Relaxed structures from a DFT study of these cases:
- HfCl4 adsorbed on a full inhibitor layer of acetylacetone (enol) (bound by Hacac → C5H7O2* + ½ H2; 2.7 per nm²) on bare Co(0001)
- the reaction [C5H7O2]* + HfCl4 → Cl* + [C5H7O2]HfCl3* at a full inhibitor layer of acetylacetone (enol) (bound by Hacac → C5H7O2* + ½ H2; 2.7 per nm²) on bare Co(0001)
- the reaction HfCl4 → HfCl3* + Cl* at a full inhibitor layer of acetylacetone (enol) (bound by Hacac → C5H7O2* + ½ H2; 2.7 per nm²) on bare Co(0001)
- HfCl4 adsorbed on a full inhibitor layer of acetylacetone (enol) (bound by Hacac → C5H7O2* + ½ H2; 2.7 per nm²), less one molecule per cell, on bare Co(0001)
- the reaction [C5H7O2]* + HfCl4 → Cl* + [C5H7O2]HfCl3* at a full inhibitor layer of acetylacetone (enol) (bound by Hacac → C5H7O2* + ½ H2; 2.7 per nm²), less one molecule per cell, on bare Co(0001)
- the reaction HfCl4 → HfCl3* + Cl* at a full inhibitor layer of acetylacetone (enol) (bound by Hacac → C5H7O2* + ½ H2; 2.7 per nm²), less one molecule per cell, on bare Co(0001)

They can include metastable forms and reference structures, such as a clean host or a free molecule. Learned potentials proposed many of the starting structures, and made any amorphous part.

A slab (C20Cl4Co112H28HfO8, net moment 200.5 μB), relaxed in r2SCAN+rVV10 with the first 56 atoms held:
173
Lattice="13.0347 0 0 -6.5174 11.2884 0 0 0 27.5" pbc="T T F"
Co 3.724 0.537 6
Co 10.242 0.537 6
Co -0.466 1.344 6
Co 6.052 1.344 6
Co 1.862 2.15 6
Co 8.38 2.15 6
Co 4.19 2.957 6
Co 10.707 2.957 6
Co 0 3.763 6
Co 6.517 3.763 6
Co 2.328 4.569 6
Co 8.845 4.569 6
Co -1.862 5.375 6
Co 4.655 5.375 6
Co 0.465 6.182 6
Co 6.983 6.182 6
Co -3.724 6.988 6
Co 2.793 6.988 6
Co -1.397 7.794 6
Co 5.121 7.794 6
Co 0.931 8.601 6
Co 7.448 8.601 6
Co -3.259 9.407 6
Co 3.259 9.407 6
Co -0.931 10.213 6
Co 5.586 10.213 6
Co -5.121 11.02 6
Co 1.397 11.02 6
Co 5.121 0.269 8.001
Co 11.638 0.269 8.001
Co 0.931 1.075 8.001
Co 7.448 1.075 8.001
Co 3.259 1.881 8.001
Co 9.776 1.881 8.001
Co -0.931 2.688 8.001
Co 5.586 2.688 8.001
Co 1.397 3.494 8.001
Co 7.914 3.494 8.001
Co 3.724 4.3 8.001
Co 10.242 4.3 8.001
Co -0.465 5.107 8.001
Co 6.052 5.107 8.001
Co 1.862 5.913 8.001
Co 8.38 5.913 8.001
Co -2.328 6.719 8.001
Co 4.19 6.719 8.001
Co 0 7.526 8.001
Co 6.517 7.526 8.001
Co -4.19 8.332 8.001
Co 2.328 8.332 8.001
Co -1.862 9.138 8.001
Co 4.655 9.138 8.001
Co 0.466 9.945 8.001
Co 6.983 9.945 8.001
Co -3.724 10.751 8.001
Co 2.793 10.751 8.001
Co -0.463 1.341 10.009
Co 1.899 2.143 10.04
Co 0.009 3.775 10.011
Co 2.344 4.582 10.041
Co -1.846 5.366 10.038
Co 4.65 5.381 10.039
Co -3.721 6.984 10.011
Co -1.36 7.787 10.039
Co -3.251 9.42 10.011
Co -0.915 10.227 10.041
Co -5.104 11.011 10.034
Co 1.391 11.025 10.042
Co 3.761 0.549 10.117
Co 10.25 0.565 10.054
Co 6.058 1.357 10.075
Co 8.388 2.164 10.099
Co 4.202 2.946 10.099
Co 10.689 2.961 10.063
Co 6.532 3.743 10.081
Co 8.862 4.562 10.111
Co 0.501 6.191 10.116
Co 6.992 6.209 10.055
Co 2.799 7 10.074
Co 5.131 7.808 10.098
Co 0.943 8.589 10.098
Co 7.431 8.603 10.06
Co 3.274 9.386 10.08
Co 5.602 10.205 10.107
Co 0.889 1.084 11.893
Co -0.904 2.694 11.912
Co 1.374 3.495 11.895
Co 6.051 5.106 11.904
Co -2.369 6.729 11.896
Co -4.162 8.341 11.913
Co -1.885 9.139 11.893
Co 2.792 10.749 11.904
Co 11.609 0.298 12.003
Co 7.489 1.042 12.012
Co 3.741 4.302 11.998
Co -0.468 5.091 12.004
Co 8.351 5.948 12.007
Co 4.23 6.686 12.009
Co 0.481 9.947 11.996
Co -3.725 10.737 12.002
Co 5.22 0.212 12.079
Co 3.135 1.854 12.147
Co 9.838 1.901 12.085
Co 5.611 2.655 12.092
Co 10.341 4.345 12.07
Co 1.961 5.854 12.074
Co -0.122 7.498 12.142
Co 6.579 7.548 12.087
Co 2.354 8.301 12.093
Co 7.081 9.989 12.056
Co 7.862 3.55 12.157
Co 4.605 9.193 12.159
O 8.385 2.159 13.603
O 3.962 3.021 13.57
O 5.123 7.8 13.609
O 0.693 8.667 13.563
O 3.263 0.391 13.67
O 8.386 4.887 13.673
O 0.007 6.039 13.663
O 5.111 10.525 13.674
C 4.548 0.134 13.993
C 5.489 1.229 14.039
C 9.691 4.795 14.004
C 1.293 5.783 13.984
C 2.233 6.881 14.021
C 6.427 10.437 13.964
C 9.625 2.243 14.107
C 5.143 2.628 14.08
C 10.313 3.511 14.073
C 6.363 7.888 14.112
C 1.877 8.278 14.073
C 7.053 9.151 14.05
H 0.172 1.245 14.403
H 6.435 0.999 14.518
H -1.741 3.501 14.54
H 1.009 3.717 14.504
H 3.178 6.655 14.505
H -3.105 6.881 14.459
H -4.999 9.148 14.514
H -2.266 9.353 14.489
H 9.917 0.246 14.841
C 0.448 0.266 14.811
H 1.532 0.216 14.89
H 5.383 4.536 14.937
C 1.506 4.61 14.897
C -2.818 5.907 14.868
H 6.665 5.899 14.865
C -1.759 10.238 14.891
H 2.564 4.384 15.019
H -1.735 5.87 14.956
H -0.704 10.002 15.009
H 2.104 10.176 14.964
C 5.733 3.522 15.118
H 6.823 3.502 15.097
C 2.44 9.156 15.139
C 9.995 1.272 15.177
C 6.739 6.929 15.19
H 3.529 9.126 15.155
H 11.018 1.438 15.508
H 7.762 7.104 15.516
H -0.024 0.182 15.804
H 1.071 4.839 15.879
H -3.265 5.81 15.866
H -2.193 10.458 15.875
H 9.328 1.43 16.035
H 6.073 7.094 16.046
H 5.393 3.21 16.112
H 2.062 8.831 16.116
Cl 2.927 1.85 16.786
Cl -4.917 9.621 17.593
Hf 1.557 0.581 18.133
Cl -0.576 1.464 18.263
Cl 2.432 0.732 20.252

A slab (C20Cl4Co112H28HfO8, net moment 200.6 μB), relaxed in r2SCAN+rVV10 with the first 56 atoms held:
173
Lattice="13.0347 0 0 -6.5174 11.2884 0 0 0 27.5" pbc="T T F"
Co 3.724 0.537 6
Co 10.242 0.537 6
Co -0.466 1.344 6
Co 6.052 1.344 6
Co 1.862 2.15 6
Co 8.38 2.15 6
Co 4.19 2.957 6
Co 10.707 2.957 6
Co 0 3.763 6
Co 6.517 3.763 6
Co 2.328 4.569 6
Co 8.845 4.569 6
Co -1.862 5.375 6
Co 4.655 5.375 6
Co 0.465 6.182 6
Co 6.983 6.182 6
Co -3.724 6.988 6
Co 2.793 6.988 6
Co -1.397 7.794 6
Co 5.121 7.794 6
Co 0.931 8.601 6
Co 7.448 8.601 6
Co -3.259 9.407 6
Co 3.259 9.407 6
Co -0.931 10.213 6
Co 5.586 10.213 6
Co -5.121 11.02 6
Co 1.397 11.02 6
Co 5.121 0.269 8.001
Co 11.638 0.269 8.001
Co 0.931 1.075 8.001
Co 7.448 1.075 8.001
Co 3.259 1.881 8.001
Co 9.776 1.881 8.001
Co -0.931 2.688 8.001
Co 5.586 2.688 8.001
Co 1.397 3.494 8.001
Co 7.914 3.494 8.001
Co 3.724 4.3 8.001
Co 10.242 4.3 8.001
Co -0.465 5.107 8.001
Co 6.052 5.107 8.001
Co 1.862 5.913 8.001
Co 8.38 5.913 8.001
Co -2.328 6.719 8.001
Co 4.19 6.719 8.001
Co 0 7.526 8.001
Co 6.517 7.526 8.001
Co -4.19 8.332 8.001
Co 2.328 8.332 8.001
Co -1.862 9.138 8.001
Co 4.655 9.138 8.001
Co 0.466 9.945 8.001
Co 6.983 9.945 8.001
Co -3.724 10.751 8.001
Co 2.793 10.751 8.001
Co 10.24 0.541 10.046
Co -0.473 1.336 10.008
Co 6.058 1.345 10.044
Co 1.889 2.154 10.03
Co 10.685 2.963 10.048
Co 6.525 3.745 10.049
Co -0.008 3.769 10.014
Co 2.339 4.593 10.048
Co 4.648 5.391 10.028
Co 6.994 6.199 10.043
Co -3.728 6.992 10.038
Co -1.366 7.797 10.043
Co -3.238 9.427 10.042
Co -0.927 10.229 10.04
Co -5.101 11.009 10.049
Co 1.396 11.025 10.023
Co 3.762 0.561 10.13
Co 8.391 2.16 10.097
Co 4.201 2.958 10.099
Co 8.849 4.558 10.089
Co -1.871 5.368 10.056
Co 0.484 6.173 10.074
Co 2.791 7.016 10.105
Co 5.124 7.808 10.096
Co 0.971 8.58 10.097
Co 7.446 8.607 10.075
Co 3.268 9.374 10.117
Co 5.603 10.196 10.104
Co 0.874 1.098 11.885
Co -0.925 2.689 11.918
Co 1.34 3.513 11.887
Co 6.035 5.085 11.888
Co -2.343 6.74 11.928
Co 0.486 9.927 11.943
Co 2.764 10.712 11.936
Co 11.608 0.286 11.979
Co 7.45 1.031 11.98
Co 5.6 2.673 12.044
Co 3.706 4.312 12.001
Co -0.503 5.101 11.996
Co 8.369 5.926 11.974
Co 4.212 6.69 12.016
Co 6.596 7.501 12.042
Co -0.018 7.553 12.025
Co -4.134 8.361 11.968
Co -1.825 9.161 11.969
Co -3.719 10.801 12.017
Co 5.207 0.24 12.125
Co 9.834 1.84 12.057
Co 3.097 1.915 12.143
Co 7.844 3.517 12.115
Co 10.306 4.312 12.094
Co 1.911 5.895 12.076
Co 7.095 9.985 12.081
Co 4.63 9.17 12.158
Co 2.29 8.351 12.358
O 8.134 2.106 13.55
O 3.695 3.188 13.627
O 8.75 4.699 13.596
O 0.132 6.183 13.557
O 5.3 7.755 13.574
O 5.156 10.533 13.643
O 3.174 0.529 13.685
Cl -2.687 8.036 13.818
C 5.382 1.499 13.92
C 10.339 2.929 13.928
C 4.462 0.382 14.034
C 9.374 1.856 14
C 4.959 2.882 13.976
C 1.349 5.798 14.006
C 2.387 6.796 14.025
C 9.946 4.324 14.074
C 6.544 7.919 14.059
C 6.428 10.478 14.072
C 7.108 9.247 14.151
H 0.144 1.304 14.388
H 6.319 1.323 14.432
H 11.286 2.701 14.414
H 3.341 6.427 14.399
C 2.118 8.209 14.383
H 0.787 3.784 14.485
H -4.956 9.289 14.63
H 6.942 5.899 14.687
H 2.333 11.218 14.665
H 5.264 4.807 14.818
C 0.369 0.358 14.893
C 1.366 4.611 14.913
H 4.112 8.955 14.891
C 9.451 0.773 15.013
C 5.551 3.775 15.021
O 0.845 8.388 15.008
H 1.437 0.318 15.091
H 6.636 3.691 15.057
H 2.38 4.266 15.098
C 7.036 6.915 15.053
H -0.81 10.297 15.084
H 10.469 0.439 15.186
H -1.425 5.021 15.223
C -2.513 5.075 15.226
H -2.81 6.115 15.213
C -1.796 10.759 15.2
H 8.083 7.097 15.29
H -2.553 9.987 15.266
C 3.152 8.764 15.351
H -0.176 0.342 15.845
H 2.799 9.695 15.786
H 0.91 4.894 15.87
H 9.018 1.134 15.954
H 5.144 3.497 16.002
H 6.451 7.021 15.976
H 4.713 0.056 16.126
H 10.158 4.619 16.156
H 3.3 8.043 16.167
Hf 0.248 8.476 16.81
Cl -1.991 7.956 17.22
Cl 0.794 10.536 17.764
Cl 1.423 6.848 17.977

A slab (C20Cl4Co112H28HfO8, net moment 200.8 μB), relaxed in r2SCAN+rVV10 with the first 56 atoms held:
173
Lattice="13.0347 0 0 -6.5174 11.2884 0 0 0 27.5" pbc="T T F"
Co 3.724 0.537 6
Co 10.242 0.537 6
Co -0.466 1.344 6
Co 6.052 1.344 6
Co 1.862 2.15 6
Co 8.38 2.15 6
Co 4.19 2.957 6
Co 10.707 2.957 6
Co 0 3.763 6
Co 6.517 3.763 6
Co 2.328 4.569 6
Co 8.845 4.569 6
Co -1.862 5.375 6
Co 4.655 5.375 6
Co 0.465 6.182 6
Co 6.983 6.182 6
Co -3.724 6.988 6
Co 2.793 6.988 6
Co -1.397 7.794 6
Co 5.121 7.794 6
Co 0.931 8.601 6
Co 7.448 8.601 6
Co -3.259 9.407 6
Co 3.259 9.407 6
Co -0.931 10.213 6
Co 5.586 10.213 6
Co -5.121 11.02 6
Co 1.397 11.02 6
Co 5.121 0.269 8.001
Co 11.638 0.269 8.001
Co 0.931 1.075 8.001
Co 7.448 1.075 8.001
Co 3.259 1.881 8.001
Co 9.776 1.881 8.001
Co -0.931 2.688 8.001
Co 5.586 2.688 8.001
Co 1.397 3.494 8.001
Co 7.914 3.494 8.001
Co 3.724 4.3 8.001
Co 10.242 4.3 8.001
Co -0.465 5.107 8.001
Co 6.052 5.107 8.001
Co 1.862 5.913 8.001
Co 8.38 5.913 8.001
Co -2.328 6.719 8.001
Co 4.19 6.719 8.001
Co 0 7.526 8.001
Co 6.517 7.526 8.001
Co -4.19 8.332 8.001
Co 2.328 8.332 8.001
Co -1.862 9.138 8.001
Co 4.655 9.138 8.001
Co 0.466 9.945 8.001
Co 6.983 9.945 8.001
Co -3.724 10.751 8.001
Co 2.793 10.751 8.001
Co -0.473 1.34 10.028
Co 1.895 2.163 10.031
Co -0.012 3.777 10.024
Co 2.338 4.594 10.039
Co 4.655 5.374 10.007
Co -3.727 6.99 10.043
Co -5.086 11.022 10.042
Co 1.406 11.03 10.031
Co 10.25 0.546 10.069
Co 6.066 1.34 10.054
Co 8.4 2.162 10.107
Co 4.203 2.952 10.096
Co 10.688 2.97 10.055
Co 6.532 3.745 10.058
Co 8.852 4.563 10.103
Co -1.87 5.379 10.072
Co 0.475 6.18 10.079
Co 6.993 6.2 10.058
Co 2.777 7.014 10.057
Co -1.37 7.804 10.057
Co 5.146 7.801 10.073
Co 0.965 8.585 10.092
Co 7.442 8.597 10.058
Co -3.241 9.435 10.053
Co 3.264 9.385 10.082
Co -0.929 10.233 10.053
Co 5.586 10.227 10.062
Co 3.766 0.561 10.159
Co 0.893 1.114 11.884
Co -0.915 2.697 11.936
Co 1.34 3.522 11.894
Co 6.02 5.106 11.894
Co 4.181 6.712 11.916
Co -4.173 8.375 11.939
Co 0.489 9.929 11.942
Co 2.805 10.708 11.946
Co 7.468 1.019 11.992
Co 5.603 2.666 12.038
Co 3.71 4.324 11.98
Co -0.504 5.133 12.022
Co 1.904 5.887 12.046
Co 8.355 5.931 11.996
Co -2.356 6.758 11.953
Co -0.007 7.577 12.039
Co 4.668 9.118 12.017
Co -1.834 9.163 11.995
Co 7.041 9.952 11.955
Co 11.672 0.268 12.05
Co 9.867 1.826 12.077
Co 7.839 3.512 12.123
Co 10.308 4.318 12.103
Co 6.525 7.52 12.076
Co -3.757 10.801 12.076
Co 5.208 0.247 12.153
Co 3.109 1.933 12.161
Co 2.354 8.342 12.266
O 8.157 2.085 13.557
O 3.765 3.257 13.626
O 8.685 4.716 13.615
O 0.131 6.269 13.594
O 5.793 10.266 13.564
O 3.182 0.58 13.717
Cl -2.871 8.084 13.818
C 10.331 2.984 13.927
C 5.396 1.541 13.981
C 9.407 1.87 14.004
C 5.028 2.936 13.976
C 1.346 5.812 13.987
C 2.46 6.721 13.958
O 6.589 7.414 14.035
C 4.471 0.431 14.077
C 9.897 4.367 14.075
H 3.395 6.266 14.297
C 2.371 8.168 14.259
H 11.284 2.799 14.418
H 6.34 1.346 14.474
H 0.661 3.845 14.507
H 5.628 4.924 14.541
H 4.498 8.311 14.499
H 1.229 0.82 14.717
C 6.507 10.384 14.665
H -0.498 1.174 14.772
H 2.377 11.254 14.776
C 5.7 3.897 14.913
C 1.324 4.624 14.898
C 9.524 0.816 15.049
H 6.752 3.649 15.045
H 2.32 4.204 15.027
O 1.217 8.509 15.019
C 3.596 8.634 15.014
C 0.268 0.489 15.132
C 6.959 7.935 15.122
H 3.631 9.712 15.119
H -0.814 10.277 15.061
H 10.552 0.485 15.181
C -2.565 5.133 15.221
H -1.476 5.121 15.195
H -2.9 6.162 15.218
C -1.783 10.766 15.21
H -2.558 10.011 15.269
C 6.987 9.321 15.408
H 7.735 6.058 15.759
H 5.198 3.852 15.889
H 0.946 4.94 15.879
H 9.162 1.21 16.006
H 3.602 8.182 16.017
H 4.764 0.033 16.154
H 0.342 0.54 16.219
H 10.143 4.662 16.157
C 7.377 6.983 16.208
H 7.46 9.593 16.344
H 6.509 6.747 16.832
Hf 0.594 8.542 16.801
H 8.144 7.413 16.854
Cl -1.622 7.886 17.121
Cl 1.023 10.637 17.732
Cl 1.865 6.982 17.962

A slab (C20Co112H28O8, net moment 200.7 μB), relaxed in r2SCAN+rVV10 with the first 56 atoms held:
168
Lattice="13.0347 0 0 -6.5174 11.2884 0 0 0 25" pbc="T T F"
Co 3.724 0.537 6
Co 10.242 0.537 6
Co -0.466 1.344 6
Co 6.052 1.344 6
Co 1.862 2.15 6
Co 8.38 2.15 6
Co 4.19 2.957 6
Co 10.707 2.957 6
Co 0 3.763 6
Co 6.517 3.763 6
Co 2.328 4.569 6
Co 8.845 4.569 6
Co -1.862 5.375 6
Co 4.655 5.375 6
Co 0.465 6.182 6
Co 6.983 6.182 6
Co -3.724 6.988 6
Co 2.793 6.988 6
Co -1.397 7.794 6
Co 5.121 7.794 6
Co 0.931 8.601 6
Co 7.448 8.601 6
Co -3.259 9.407 6
Co 3.259 9.407 6
Co -0.931 10.213 6
Co 5.586 10.213 6
Co -5.121 11.02 6
Co 1.397 11.02 6
Co 5.121 0.269 8.001
Co 11.638 0.269 8.001
Co 0.931 1.075 8.001
Co 7.448 1.075 8.001
Co 3.259 1.881 8.001
Co 9.776 1.881 8.001
Co -0.931 2.688 8.001
Co 5.586 2.688 8.001
Co 1.397 3.494 8.001
Co 7.914 3.494 8.001
Co 3.724 4.3 8.001
Co 10.242 4.3 8.001
Co -0.465 5.107 8.001
Co 6.052 5.107 8.001
Co 1.862 5.913 8.001
Co 8.38 5.913 8.001
Co -2.328 6.719 8.001
Co 4.19 6.719 8.001
Co 0 7.526 8.001
Co 6.517 7.526 8.001
Co -4.19 8.332 8.001
Co 2.328 8.332 8.001
Co -1.862 9.138 8.001
Co 4.655 9.138 8.001
Co 0.466 9.945 8.001
Co 6.983 9.945 8.001
Co -3.724 10.751 8.001
Co 2.793 10.751 8.001
Co -0.462 1.346 10.026
Co 1.899 2.152 10.036
Co -0.003 3.784 10.019
Co 2.338 4.593 10.042
Co -1.851 5.375 10.044
Co 4.658 5.364 10.01
Co -3.717 6.992 10.015
Co 2.786 7.006 10.047
Co -3.245 9.426 10.021
Co -5.091 11.018 10.044
Co 1.399 11.029 10.049
Co 3.76 0.547 10.142
Co 10.255 0.573 10.076
Co 6.063 1.352 10.075
Co 8.402 2.169 10.114
Co 4.199 2.945 10.093
Co 10.687 2.963 10.067
Co 6.536 3.744 10.075
Co 8.863 4.57 10.115
Co 0.491 6.204 10.122
Co 7.001 6.206 10.056
Co -1.36 7.799 10.054
Co 5.157 7.806 10.071
Co 0.937 8.598 10.107
Co 7.44 8.602 10.062
Co 3.269 9.398 10.056
Co -0.914 10.231 10.056
Co 5.593 10.233 10.063
Co 0.899 1.099 11.896
Co -0.905 2.695 11.923
Co 1.365 3.501 11.896
Co 6.03 5.124 11.895
Co -2.362 6.743 11.91
Co 4.206 6.71 11.904
Co -4.178 8.344 11.914
Co -1.884 9.153 11.92
Co 2.83 10.757 11.919
Co 11.666 0.291 12.046
Co 7.487 1.043 12.009
Co 3.732 4.315 11.983
Co -0.478 5.106 12.012
Co 8.362 5.954 12.014
Co 4.657 9.129 12.005
Co 7.033 9.943 11.979
Co 0.505 9.962 12.011
Co 5.213 0.217 12.102
Co 5.596 2.651 12.068
Co 7.838 3.565 12.143
Co 10.338 4.344 12.077
Co 1.948 5.86 12.075
Co 6.52 7.528 12.1
Co 2.404 8.311 12.072
Co -3.762 10.734 12.057
Co 3.128 1.865 12.151
Co 9.855 1.888 12.151
Co -0.092 7.538 12.171
O 8.243 2.188 13.579
O 3.944 3.087 13.555
O 0.889 8.696 13.602
O 5.651 10.23 13.557
O 3.194 0.457 13.705
O 8.393 4.888 13.677
O 0.062 6.077 13.656
C 4.485 0.2 14.011
C 10.259 3.389 14.029
C 9.7 4.726 13.983
C 1.33 5.77 14.009
C 2.317 6.812 14.049
O 6.187 7.362 14.05
C 2.073 8.234 14.049
C 5.434 1.289 14.069
C 9.466 2.184 14.13
C 5.129 2.695 14.061
H 6.378 1.043 14.542
H -1.811 3.325 14.527
H 0.945 3.708 14.475
H 3.27 6.526 14.489
H -3.056 6.775 14.546
H -2.369 9.435 14.534
H -0.361 1.156 14.611
H 5.699 4.668 14.646
H 2.958 10.102 14.55
C 6.352 10.312 14.663
H 1.291 0.567 14.813
C 1.476 4.568 14.898
C -2.773 5.778 14.898
C -1.812 10.3 14.908
C 5.765 3.644 15.024
H 2.52 4.294 15.034
H -1.688 5.723 14.963
C 2.851 9.107 14.976
H -0.757 10.036 14.974
C 0.247 0.395 15.104
H 3.849 8.703 15.147
H 6.813 3.403 15.187
C 6.528 7.849 15.165
H 8.888 0.495 15.273
H 10.635 0.805 15.32
C 9.651 1.269 15.3
C 6.691 9.221 15.449
H 1.031 4.797 15.875
H -3.203 5.638 15.898
H 7.383 6.038 15.873
H 2.33 9.186 15.94
H -2.189 10.536 15.912
H 5.232 3.591 15.983
H 0.182 0.497 16.189
H 9.527 1.84 16.228
C 6.774 6.853 16.266
H 7.143 9.461 16.403
H 5.818 6.42 16.577
H 7.25 7.3 17.137

A slab (C20Cl4Co112H28HfO8, net moment 200.8 μB), relaxed in r2SCAN+rVV10 with the first 56 atoms held:
173
Lattice="13.0347 0 0 -6.5174 11.2884 0 0 0 27.5" pbc="T T F"
Co 3.724 0.537 6
Co 10.242 0.537 6
Co -0.466 1.344 6
Co 6.052 1.344 6
Co 1.862 2.15 6
Co 8.38 2.15 6
Co 4.19 2.957 6
Co 10.707 2.957 6
Co 0 3.763 6
Co 6.517 3.763 6
Co 2.328 4.569 6
Co 8.845 4.569 6
Co -1.862 5.375 6
Co 4.655 5.375 6
Co 0.465 6.182 6
Co 6.983 6.182 6
Co -3.724 6.988 6
Co 2.793 6.988 6
Co -1.397 7.794 6
Co 5.121 7.794 6
Co 0.931 8.601 6
Co 7.448 8.601 6
Co -3.259 9.407 6
Co 3.259 9.407 6
Co -0.931 10.213 6
Co 5.586 10.213 6
Co -5.121 11.02 6
Co 1.397 11.02 6
Co 5.121 0.269 8.001
Co 11.638 0.269 8.001
Co 0.931 1.075 8.001
Co 7.448 1.075 8.001
Co 3.259 1.881 8.001
Co 9.776 1.881 8.001
Co -0.931 2.688 8.001
Co 5.586 2.688 8.001
Co 1.397 3.494 8.001
Co 7.914 3.494 8.001
Co 3.724 4.3 8.001
Co 10.242 4.3 8.001
Co -0.465 5.107 8.001
Co 6.052 5.107 8.001
Co 1.862 5.913 8.001
Co 8.38 5.913 8.001
Co -2.328 6.719 8.001
Co 4.19 6.719 8.001
Co 0 7.526 8.001
Co 6.517 7.526 8.001
Co -4.19 8.332 8.001
Co 2.328 8.332 8.001
Co -1.862 9.138 8.001
Co 4.655 9.138 8.001
Co 0.466 9.945 8.001
Co 6.983 9.945 8.001
Co -3.724 10.751 8.001
Co 2.793 10.751 8.001
Co 1.891 2.152 10.032
Co -0.006 3.776 10.035
Co -1.862 5.359 10.049
Co 4.654 5.373 10.034
Co 6.988 6.198 10.045
Co -3.729 6.991 10.019
Co -1.368 7.795 10.035
Co 7.433 8.613 10.05
Co -3.257 9.413 10.005
Co -0.913 10.231 10.04
Co -5.126 11.017 10.044
Co 1.393 11.007 10.023
Co 3.755 0.541 10.094
Co 10.243 0.565 10.093
Co -0.483 1.343 10.054
Co 6.054 1.367 10.059
Co 8.431 2.158 10.088
Co 4.216 2.95 10.113
Co 10.696 2.951 10.077
Co 6.524 3.735 10.066
Co 2.331 4.596 10.063
Co 8.86 4.572 10.067
Co 0.491 6.203 10.108
Co 2.803 6.985 10.063
Co 5.127 7.81 10.098
Co 0.949 8.59 10.111
Co 3.274 9.403 10.071
Co 5.588 10.209 10.103
Co 0.899 1.098 11.924
Co 7.493 1.072 11.925
Co 1.376 3.519 11.921
Co 6.054 5.083 11.905
Co -2.369 6.748 11.899
Co -4.167 8.335 11.931
Co -1.905 9.165 11.888
Co 2.769 10.761 11.938
Co 11.609 0.275 12.029
Co -0.904 2.696 11.993
Co 7.891 3.472 12.014
Co 3.722 4.322 12.005
Co -0.484 5.127 11.972
Co 8.372 5.926 11.985
Co 4.223 6.667 11.996
Co 6.595 7.496 12.049
Co 2.379 8.331 12.049
Co 0.448 9.96 12.009
Co -3.743 10.741 11.979
Co 5.208 0.235 12.076
Co 3.172 1.863 12.076
Co 10.303 4.31 12.07
Co 1.913 5.921 12.132
Co -0.135 7.578 12.146
Co 4.61 9.146 12.14
Co 7.058 9.968 12.07
Co 5.654 2.668 12.206
Co 9.799 1.853 12.281
O 8.623 4.654 13.54
O 3.201 0.432 13.605
O 3.857 3.038 13.557
O 0.151 6.143 13.598
O 5.049 7.673 13.6
O 0.466 8.852 13.644
O 5.457 10.328 13.627
Cl 0.689 2.431 13.838
C 7.185 8.684 13.914
C 4.475 0.153 13.951
C 5.407 1.267 14.008
C 10.487 3.224 14.007
C 9.886 4.531 14.01
C 2.228 7.242 14.007
C 6.317 7.532 14.012
C 1.757 8.609 13.951
C 1.373 6.093 14.134
C 6.7 10.044 14.052
C 4.977 2.641 14.172
C 9.765 1.973 14.309
H 7.73 2.657 14.425
H -1.537 3.226 14.401
H -4.868 8.533 14.363
H 2.228 10.63 14.436
H 6.311 1.029 14.55
H -2.917 6.601 14.524
H 3.183 7.126 14.502
H 6.328 5.477 14.565
H -2.39 9.413 14.562
C 2.397 9.628 14.841
C -2.667 5.612 14.923
H 3.467 9.451 14.915
C -1.884 10.312 14.928
H -4.748 11.226 14.907
C 8.454 2.125 15.033
C 6.606 6.442 14.982
O 10.577 1.12 15.09
H 2.538 4.577 15.122
H -1.59 5.557 15.064
H -0.838 10.068 15.095
C -5.754 10.882 15.146
H 7.664 6.41 15.231
H 0.173 0.504 15.265
H 8.06 1.147 15.304
C 1.619 5.145 15.269
C 5.276 3.375 15.442
H 0.797 4.442 15.366
H 4.885 4.388 15.383
H 6.332 3.402 15.696
H 1.952 9.575 15.845
H -3.154 5.498 15.901
H 6.027 6.62 15.897
H -2.347 10.605 15.879
H 8.611 2.682 15.968
H -5.717 10.313 16.076
H 1.71 5.717 16.198
H 4.751 2.858 16.254
Hf 11.121 0.449 16.768
Cl 5.032 9.434 17.101
Cl -0.321 1.91 17.647
Cl 9.283 0.766 18.146
